Tl2CdPbS4 (P42/mcm)

This crystal was modelled from Tl2CdGeS4 (I-42m; itself a constructed crystal) by replacing Ge by Pb, then rearranging the Pb and Cd atoms into a pattern of space group P42/mcm.

Method
r2SCAN: meta-GGA DFT (VASP), gave the structure
HSE06: hybrid DFT (VASP), at the r2SCAN geometry
PBEsol: plane-wave DFT (VASP), relaxed for itself

Computing times, on virtual CPUs of a shared Intel Xeon server
Method | k-points | One run
r2SCAN (VASP) | 5×4×4 | not given
r2SCAN (GPAW) | 5×4×4 | 5.8 min on 8 CPUs
PBEsol (VASP) | 5×4×4 | not given
HSE06 (VASP) | 6×4×4 | not given
One run is the wall time to compute the 16-atom cell from scratch, at fixed geometry with those k-points, plus any analysis of its bands, orbitals and charges, which differs between methods. HSE06 (VASP) takes its exact exchange from every second k-point along each axis.

A machine-learned potential finds that this structure, once disturbed, distorts and gains at least 87 meV per atom. The formation energy's elemental references include the S8 molecule. HSE06 tends to make a metal's bands too wide and its moments too large, so a GGA is often nearer to measurement. The density of states is a broadened average over interpolated bands, and can be 20% or more from the value at the Fermi level itself.

Structure
The crystal is tetragonal (P42/mcm). Its primitive cell in fractional coordinates:
a, b, c = 6.843, 7.697, 7.697 Å; α, β, γ = 90°, 90°, 90°
S 0.7443 0.18 0.82
S 0.2443 0.6806 0.3194
S 0.2443 0.18 0.18
S 0.7443 0.6806 0.6806
S 0.7443 0.82 0.18
S 0.2443 0.3194 0.6806
S 0.7443 0.3194 0.3194
S 0.2443 0.82 0.82
Pb 0.4943 0 0
Pb 0.9943 0 0
Cd 0.9943 0.5 0.5
Cd 0.4943 0.5 0.5
Tl 0.9943 0 0.5
Tl 0.4943 0.5 0
Tl 0.9943 0.5 0
Tl 0.4943 0 0.5

Properties
Formation energy (eV/atom): r2SCAN gives −0.343, PBEsol gives −0.232
Volume per atom (Å³): r2SCAN gives 25.34, PBEsol gives 23.64
Density of states within 0.4 eV of E_F (states/eV per atom): r2SCAN gives 0.39, HSE06 gives 0.29, PBEsol gives 0.41

It has no band gap in r2SCAN, and the states at the Fermi level are mainly S p. It has none in HSE06 either.

Stability
At 0 K, the machine-learned potential SevenNet-0 finds it unstable, with imaginary vibration at the zone centre (down to 28i cm⁻¹). In r2SCAN another ordering, of space group I-42m, lies 89 meV/atom lower.